Relaxed structures: amorphous As50Sn9Te41

A learned potential made each cell by melting and quenching, and DFT then relaxed it at 0 K.

A cell of the glass, with its volume free (As50Sn9Te41), relaxed in r2SCAN+rVV10:
100
Lattice="14.5276 0 0 0 14.5276 0 0 0 14.5276" pbc="T T T"
As 1.685 12.518 0.189
As 12.847 13.472 0.25
As 5.194 14.521 0.315
As 4.84 7.755 0.545
Te 7.677 2.773 0.769
As 11.024 0.42 1.164
As 2.342 10.363 1.217
As 6.065 11.627 1.182
Te 12.105 4.573 1.296
Te 14.144 2.391 1.354
As 6.65 5.122 1.377
Te 10.149 6.919 1.435
Te 8.047 9.761 1.54
Te 2.236 5.846 1.552
Te 13.159 11.587 2.058
Te 2.159 14.115 2.218
Te 9.708 13.121 2.572
As 4.101 11.217 2.721
As 12.698 0.886 2.94
Te 3.916 2.877 3.036
Te 13.389 7.856 2.968
Sn 6.909 14.136 2.956
Te 4.854 8.712 3.102
Te 8.341 5.877 3.255
As 4.063 5.573 3.461
Sn 1.678 8.159 3.47
Sn 1.07 3.704 3.708
Sn 0.058 13.12 4.096
Te 11.233 2.403 4.538
As 12.743 4.615 4.692
As 12.804 9.623 4.857
Te 10.049 10.065 4.946
Te 1.439 10.681 5.019
As 11.069 6.435 5.09
Te 6.551 12.137 5.121
Te 7.187 1.716 5.17
As 4.477 1.554 5.354
Te 1.296 1.232 5.454
Te 2.441 6.208 5.479
Te 12.036 13.498 6.101
Te 7.025 7.752 6.548
As 4.187 3.656 6.629
As 12.619 7.753 6.558
As 7.173 14.029 6.781
Sn 13.289 1.561 6.911
As 9.888 5.26 6.9
As 13.668 4.37 6.952
Te 4.11 9.85 7.192
As 6.483 4.279 7.307
As 10.605 9.001 7.255
Sn 2.656 12.495 7.458
As 13.113 11.768 7.758
As 9.007 7.2 8.134
As 6.593 9.829 8.14
As 9.406 12.441 8.096
Te 4.909 14.384 8.126
Te 0.632 8.748 8.344
As 11.751 4.644 8.449
Te 10.86 2.116 8.529
As 3.254 2.622 8.673
As 11.101 10.78 8.922
As 6.887 2.469 8.979
Te 1.563 4.707 9.042
As 5.248 5.639 9.024
Te 0.456 0.448 9.177
Sn 3.076 8.895 9.807
As 13.155 13.237 9.834
As 7.727 12.197 9.946
As 13.952 7.262 10.147
Te 9.596 13.99 10.203
As 4.984 3.456 10.252
Te 8.73 3.737 10.349
As 6.267 8.936 10.437
Te 2.672 11.797 10.428
Sn 13.473 2.866 10.522
As 7.108 6.417 10.471
Te 8.573 10.03 11.227
As 12.509 8.939 11.357
Te 0.056 11.714 11.436
As 2.446 5.183 11.458
Te 10.65 7.07 11.554
As 1.117 7.248 11.933
As 12.475 5.281 12.109
Te 2.585 1.103 12.236
Te 5.601 5.898 12.633
Te 11.839 1.598 12.692
Te 0.998 3.364 12.778
Te 7.028 0.032 12.881
As 6.386 2.658 12.975
Te 11.485 11.954 13.132
As 5.273 11.136 13.426
As 3.748 13.109 13.413
As 10.926 3.914 13.51
As 14.107 6.387 13.706
As 3.529 9.439 13.821
As 7.006 8.417 14.013
Te 13.136 8.801 13.955
As 4.161 2.153 14.105
As 7.993 6.166 14.093
Sn 8.848 12.153 14.358

A cell of the glass, with its volume free (As50Sn9Te41), relaxed in r2SCAN+rVV10:
100
Lattice="14.5941 0 0 0 14.5941 0 0 0 14.5941" pbc="T T T"
Te 8.994 1.502 0.004
Te 5.404 3.542 0.01
As 1.63 3.856 0.193
As 8.812 12.291 0.271
Te 12.854 14.068 0.309
Te 0.111 8.667 0.476
As 3.406 10.621 0.495
As 7.624 10.112 0.712
Te 5.442 13.842 0.659
Te 9.944 8.821 0.784
As 7.82 3.694 0.981
As 11.014 11.244 1.008
As 13.72 1.686 1.486
As 3.197 7.036 1.736
Te 0.186 12.609 1.682
Sn 4.27 1.594 1.908
As 11.554 2.823 1.938
Te 5.637 7.856 2.111
Sn 7.969 14.299 2.182
Te 1.498 3.831 2.861
As 2.926 10.639 2.938
Te 14.196 5.985 3.102
As 5.32 10.23 3.302
As 10.194 12.033 3.275
Te 10.107 5.495 3.449
As 1.989 8.393 3.409
Te 12.569 8.635 3.568
Te 6.995 2.447 3.652
Te 10.562 1.213 3.802
As 12.378 4.18 3.88
Sn 5.048 4.753 3.966
As 8.93 10.245 4.307
Te 13.009 14.527 4.384
As 12.383 11.963 4.458
Sn 1.994 1.153 4.77
Te 4.473 13.886 4.762
As 3.442 7.398 5.226
Sn 10.341 7.938 5.339
Te 7.246 6.309 5.441
As 9.035 4.333 5.621
As 14.066 9.28 5.657
As 5.93 1.247 5.779
Te 5.117 9.371 5.751
Te 0.913 13.113 6.073
Te 4.007 3.04 6.227
Te 8.403 13.723 6.191
As 14.459 6.967 6.526
As 9.158 11.22 6.507
Te 0.284 3.42 6.772
As 11.53 11.921 6.795
Sn 12.045 2.481 7.106
As 2.062 7.835 7.254
As 12.211 9.591 7.254
Te 4.802 12.397 7.403
Te 10.706 5.213 7.455
Te 13.927 14.397 7.909
As 1.286 1.498 8.311
Te 8.8 1.978 8.331
Te 6.474 6.631 8.312
As 5.47 0.098 8.498
As 2.694 5.843 8.574
As 8.801 7.941 8.679
As 13.487 7.164 8.813
As 7.898 14.127 8.755
As 13.882 9.629 9.121
Sn 5.618 3.759 9.357
As 0.476 5.375 9.594
Te 8.323 10.403 9.652
Te 5.23 10.582 9.822
As 2.339 13.555 9.782
Te 12.491 2.38 10.198
As 3.258 7.314 10.517
As 0.623 2.126 10.637
Te 2.44 11.068 10.62
As 13.566 12.918 10.634
Te 8.143 3.145 10.767
As 12.012 9.828 10.795
As 4.484 14.411 10.789
As 11.072 6.067 10.975
As 8.848 7.131 11.018
Te 3.708 2.295 11.142
Te 11.499 14.528 11.056
Te 5.534 6.2 11.174
As 0.818 14.357 11.605
Te 1.51 5.98 11.954
As 8.999 9.423 12.027
Te 8.321 12.982 12.337
Te 12.52 7.781 12.362
As 12.831 11.387 12.577
Sn 5.589 11.621 12.588
As 10.654 4.385 12.814
Sn 6.536 0.955 12.997
As 0.414 10.291 12.971
As 6.823 9.221 13.176
Te 8.526 5.554 13.803
As 13.987 3.11 14.06
As 1.653 12.138 14.127
As 2.601 8.376 14.352
Te 2.156 1.327 14.482
Te 12.46 5.248 14.553

A cell of the glass, with its volume free (As50Sn9Te41), relaxed in r2SCAN+rVV10:
100
Lattice="14.4823 0 0 0 14.4823 0 0 0 14.4823" pbc="T T T"
Sn 2.185 0.211 0.036
As 12.943 2.521 0.076
Te 13.971 4.927 0.063
As 1.91 8.472 0.336
Te 6.935 2.493 0.443
As 6.486 12.137 0.525
As 8.416 13.715 0.729
As 10.358 10.562 0.798
Te 4.228 2.734 0.888
Te 4.521 8.773 0.851
As 10.306 5.391 0.962
Te 7.803 9.942 1.216
Te 1.617 11.483 1.488
Te 6.541 6.302 1.677
As 10.116 2.043 2.099
As 12.493 5.475 2.154
Te 13.167 14.153 2.242
As 12.738 7.947 2.453
As 12.539 2.194 2.566
As 7.129 3.926 2.701
Te 1.36 2.882 2.82
As 5.425 12.053 2.793
As 9.328 12.958 2.897
As 9.552 4.251 3.068
Te 10.233 8.064 3.176
Te 1.391 5.546 3.479
As 4.817 14.393 3.472
As 3.983 6.1 3.725
As 2.336 14.187 3.718
Te 8.196 0.601 3.998
As 7.53 11.589 4.038
Te 3.553 8.581 4.126
As 13.996 11.294 4.183
As 12.411 13.165 4.594
As 13.755 7.805 4.777
As 4.465 2.973 5.019
As 10.47 10.009 4.951
Te 7.009 8.156 5.144
As 2.165 1.944 5.155
Te 1.843 12.158 5.402
As 7.443 13.343 5.847
Te 12.725 2.221 5.867
As 12.811 9.8 5.866
As 5.025 13.867 5.884
Te 12.333 5.964 6.019
As 14.032 14.383 6.028
Te 8.98 3.02 6.081
As 4.053 5.245 6.112
As 6.515 5.795 6.419
Sn 0.439 4.446 6.48
As 9.325 8.446 6.562
As 5.565 1.687 6.791
Sn 5.572 10.562 6.754
Te 9.772 0.615 7.399
Te 1.284 7.541 7.411
Te 8.224 10.33 8.038
As 9.183 4.748 8.077
As 1.823 0.846 8.207
As 12.045 1.708 8.447
Te 13.487 13.294 8.392
Te 10.811 12.264 8.454
As 6.788 6.946 8.591
Sn 12.887 7.761 8.584
Te 4.639 8.519 8.723
As 4.14 1.583 8.839
As 11.385 4.065 8.936
Te 3.738 4.159 9.092
Te 2.195 11.198 9.06
Te 0.454 2.806 9.151
Te 5.858 12.502 9.184
As 7.606 3.395 9.416
As 1.827 7.122 9.973
Te 10.27 7.206 10.009
As 6.023 5.179 10.146
Sn 8.966 14.057 10.098
As 5.154 10.435 10.65
Te 14.014 6.049 10.715
Sn 1.913 13.852 10.69
As 1.494 9.511 10.888
Te 13.396 10.029 10.869
Sn 9.986 9.92 10.986
Te 11.325 0.965 11.342
As 10.993 3.575 11.352
As 8.567 3.492 11.689
Te 5.882 1.085 12.038
Te 7.232 9.772 12.048
Te 8.345 6.054 12.246
Te 1.499 2.114 12.356
Sn 4.059 3.429 12.51
Te 4.167 13.449 12.592
Te 14.331 13.515 12.832
As 4.903 7.66 12.899
Sn 13.5 8.023 13.007
Te 2.551 6.405 13.201
As 2.14 10.545 13.452
Te 10.09 12.501 13.54
Te 10.632 8.504 13.574
As 6.103 5.6 13.671
As 14.316 11.134 13.977
As 10.539 3.157 14.36

A cell of the glass, with its volume free (As50Sn9Te41), relaxed in r2SCAN+rVV10:
100
Lattice="14.5664 0 0 0 14.5664 0 0 0 14.5664" pbc="T T T"
As 13.33 6.138 0.326
Sn 2.4 10.67 0.301
Te 2.788 7.917 0.477
As 2.16 2.505 0.697
As 9.563 11.616 0.785
As 10.449 7.602 0.948
As 11.346 3.966 1.067
Te 8.72 3.411 1.377
As 12.266 1.802 1.853
Te 13.184 9.711 1.865
As 0.373 5.583 2.124
Te 8.445 13.675 2.084
Te 6.868 7.192 2.34
As 8.845 8.955 2.365
As 5.079 4.136 2.5
As 5.978 12.861 2.492
As 6.344 1.944 2.725
As 1.287 7.797 2.682
As 4.177 0.7 2.996
As 2.96 2.97 2.968
Te 2.484 11.644 2.951
Te 12.909 13.015 3.012
As 11.175 5.241 3.216
As 10.487 1.329 3.553
Sn 4.351 9.397 3.859
As 13.247 2.975 4.085
As 13.494 5.448 4.14
As 7.79 5.58 4.276
Te 2.931 6.604 4.33
Te 1.201 0.229 4.378
Te 6.63 11.325 4.44
As 10.184 8.366 4.457
Sn 0.219 11.725 4.843
As 10.992 3.391 4.883
As 5.528 4.66 4.905
As 11.891 14.395 5.028
As 6.593 2.406 5.228
Te 14.167 8.848 5.237
As 4.824 0.682 5.384
Te 10.563 10.749 5.473
As 13.798 1.282 5.792
Te 8.133 7.533 6.003
Te 1.979 3.763 6.252
As 2.624 1.201 6.427
Te 3.515 10.064 6.55
Te 8.265 14.306 6.882
Sn 1.782 7.777 7.008
Sn 6.158 12.358 7.111
Sn 12.673 10.007 7.446
Te 14.064 12.651 7.597
Te 11.681 7.109 7.667
Te 4.998 7.167 7.807
As 10.22 13.065 8.138
Te 11.665 2.089 8.165
Te 9.464 3.83 8.163
Te 7.737 10.249 8.233
As 3.861 13.378 8.216
Te 5.41 2.494 8.498
As 0.747 3.7 8.618
Te 1.447 1.268 9.329
As 13.81 6.69 9.316
Sn 7.923 1.439 9.459
Te 0.275 9.076 9.504
As 5.081 9.149 9.603
As 10.771 0.214 9.841
As 10.378 7.736 9.907
As 9.01 11.786 9.926
As 4.535 0.439 9.97
Te 6.224 5.766 9.973
Te 2.597 11.985 10.044
Te 2.36 5.2 10.079
Te 11.336 10.255 10.207
Te 12.924 13.263 10.253
As 9.413 4.87 10.631
As 6.953 8.142 10.94
Te 6.694 13.834 11.011
As 12.323 6.95 11.301
Te 11.84 4.335 11.443
As 3.479 8.741 11.633
As 4.513 10.994 11.56
As 3.3 3.433 11.839
As 1.264 2.002 11.866
Te 7.799 3.234 11.939
As 2.479 14.527 12.64
As 5.438 7.922 12.923
Te 0.293 5.162 13.02
Te 0.333 11.435 13.158
Te 9.105 7.055 13.347
Te 8.022 11.068 13.317
Te 11.182 12.753 13.522
Te 10.923 0.898 13.839
As 4.602 11.782 13.928
As 2.669 4.607 14.013
Sn 8.017 1.081 14.211
As 13.882 8.467 14.214
Te 4.193 1.148 14.257
Sn 7.01 5.29 14.314
Te 0.5 13.968 14.283
As 11.608 9.466 14.366
As 6.03 9.831 14.5

A cell of the glass, with its volume free (As50Sn9Te41), relaxed in r2SCAN+rVV10:
100
Lattice="14.5331 0 0 0 14.5331 0 0 0 14.5331" pbc="T T T"
As 13.021 1.368 0.02
Te 7.663 6.068 0.044
As 3.227 14.151 0.008
Te 11.573 4.604 0.241
Sn 4.247 11.552 0.255
Te 13.051 8.281 0.402
Te 0.593 4.83 0.67
Sn 2.52 2.46 0.832
As 9.384 3.263 0.895
Te 9.201 9.958 0.976
Te 3.281 7.937 1.334
As 1.258 13.39 1.302
As 9.259 7.415 1.731
Sn 0.835 9.798 1.692
Te 10.811 1.043 1.789
Te 12.544 12.394 1.838
As 6.534 2.347 1.939
As 5.546 4.624 1.98
Te 7.297 12.721 2.319
Te 0.649 0.953 2.793
As 4.637 1.06 2.795
As 14.319 6.078 2.859
As 9.295 4.042 3.281
As 1.563 7.761 3.348
Te 3.24 4.328 3.408
Te 7.282 7.845 3.425
As 11.719 9.444 3.529
As 3.766 12.621 3.514
As 11.421 2.798 3.758
Sn 8.033 10.519 3.905
As 7.794 2.187 4.026
As 5.792 13.828 4.157
As 11.105 7.249 4.585
As 4.05 10.419 4.576
As 4.107 2.33 4.84
Te 0.182 4.293 4.799
Te 0.488 11.552 4.953
Sn 1.93 14.053 4.986
As 13.299 8.24 5.067
Te 10.524 11.161 5.098
As 10.484 1.016 5.212
As 6.24 3.547 5.395
Te 12.653 14.047 5.451
Te 6.15 10.745 6.096
As 10.844 4.563 6.311
Te 4.154 6.21 6.296
As 2.289 10.236 6.314
As 9.703 8.076 6.463
Te 0.083 0.992 6.759
Te 8.561 5.768 6.878
Sn 1.149 6.218 6.879
Te 13.114 9.416 7.41
Te 10.444 2.288 7.545
Te 4.214 13.826 7.483
Te 6.573 2.282 7.679
As 12.538 5.72 7.735
As 4.019 3.022 8.208
As 11.318 7.77 8.35
As 2.98 11.575 8.315
Te 4.846 7.812 8.434
Te 8.372 11.652 8.418
Te 0.815 3.778 8.577
Te 0.685 12.77 8.884
Te 11.409 13.903 8.928
As 2.959 0.925 9.155
As 12.283 4.248 9.739
As 10.585 11.575 9.848
Te 1.546 7.535 9.979
Te 8.513 8.066 10.075
As 6.011 6.22 10.185
As 7.639 14.475 10.153
As 6.884 10.142 10.262
Te 9.668 4.572 10.45
Te 14.028 10.897 10.525
Te 4.285 4.166 10.564
As 13.54 7.779 10.819
As 5.541 13.253 10.811
As 1.217 5.041 10.909
Te 12.953 0.433 10.994
As 4.125 0.68 11.36
As 9.153 12.795 11.417
As 13.324 5.429 11.615
Te 5.16 7.907 12.019
Te 7.593 1.744 12.06
Te 10.453 8.485 12.096
Te 3.138 10.888 12.123
As 2.156 14.028 12.334
As 7.865 10.958 12.425
Te 0.889 1.913 12.718
As 11.21 1.289 12.77
Sn 9.923 5.84 12.905
As 0.283 8.206 12.93
As 0.663 10.697 12.926
As 6.246 12.715 13.098
Sn 2.725 6.289 13.463
As 10.062 13.659 13.52
As 7.75 0.046 14.034
Te 4.814 4.084 14.031
Sn 11.669 10.784 14.127
As 13.799 13.518 14.348

A cell of the glass, with its volume free (As50Sn9Te41), relaxed in r2SCAN+rVV10:
100
Lattice="14.5753 0 0 0 14.5753 0 0 0 14.5753" pbc="T T T"
As 11.245 0.806 0.061
As 12.471 9.652 0.162
Sn 6.528 6.123 0.344
Te 5.274 8.774 0.263
Te 12.915 6.045 0.562
As 7.308 0.42 0.821
As 6.872 2.902 0.955
Te 0.697 2.366 1.081
Te 9.321 9.778 1.245
As 11.203 13.194 1.314
As 10.548 2.517 1.723
Sn 12.922 3.662 1.943
Te 5.731 12.518 2.323
As 12.914 9.93 2.602
Sn 1.417 13.148 2.563
As 8.827 0.081 2.738
As 4.63 8.532 2.783
Te 0.924 10.245 2.81
Te 13.124 13.98 2.942
Sn 8.429 11.944 3.03
Te 13.257 7.353 3.097
Te 10.21 6.804 3.241
Te 7.362 6.194 3.415
Te 3.234 1.361 3.536
As 4.094 10.864 3.488
As 6.921 8.758 3.579
As 10.91 1.691 4.053
Te 3.785 4.766 4.197
As 1.158 4.712 4.353
Te 7.299 1.291 4.493
As 0.868 2.213 4.518
Te 12.565 3.729 4.738
As 9.118 3.155 5.019
As 10.633 8.429 5.336
Te 3.59 7.233 5.442
Sn 12.869 11.911 5.357
Te 1.354 12.442 5.514
As 4.241 0.173 5.653
Te 9.287 11.97 5.726
As 6.483 8.685 5.998
Te 4.976 10.837 5.974
As 14.547 8.035 6.168
As 5.011 2.302 6.634
As 8.815 9.549 6.628
As 0.507 5.595 6.677
As 1.055 1.816 6.934
Te 12.427 14.324 6.932
As 2.348 14.314 7.131
As 9.421 1.98 7.207
Te 11.094 6.633 7.163
Te 6.715 5.009 7.343
As 2.919 3.346 7.405
As 2.631 6.334 7.756
As 7.054 14.103 7.797
Te 1.713 8.861 8.02
As 13.126 8.014 8.187
Te 12.308 10.587 8.242
Te 11.581 3.046 8.437
As 7.875 7.02 8.607
As 5.941 1.539 8.782
As 7.858 3.134 8.774
As 0.093 11.597 8.883
As 14.092 14.066 8.927
Te 5.432 12.504 9.21
Te 5.785 8.408 9.494
Te 9.02 13.902 9.58
Sn 7.716 10.605 9.775
As 3.023 3.416 9.877
As 0.572 3.266 9.992
Te 0.234 5.784 10.464
Sn 11.968 5.42 10.648
As 8.544 5.801 10.691
Sn 10.658 1.753 10.927
Te 2.939 1.038 11.019
Te 12.746 14.315 11.18
Te 11.414 8.185 11.296
Te 2.789 8.642 11.351
As 0.16 11.289 11.354
As 0.145 8.801 11.51
As 2.658 11.304 11.547
Sn 6.667 14.047 11.467
Te 6.107 5.523 11.666
As 8.857 7.959 11.872
As 6.485 2.902 12.04
As 0.737 2.056 12.159
Te 10.77 11.763 12.253
Te 6.802 11.274 12.542
Te 12.241 3.646 12.804
As 8.997 0.673 13.543
As 8.448 3.138 13.578
As 1.097 4.034 13.669
Te 1.186 13.619 13.845
As 4.934 2.469 13.96
As 2.556 11.375 14.038
Te 3.604 4.733 14.086
Te 0.433 9.027 14.134
As 8.876 11.761 14.097
As 12.617 12.07 14.131
Te 9.245 6.907 14.22
Te 3.959 13.681 14.233
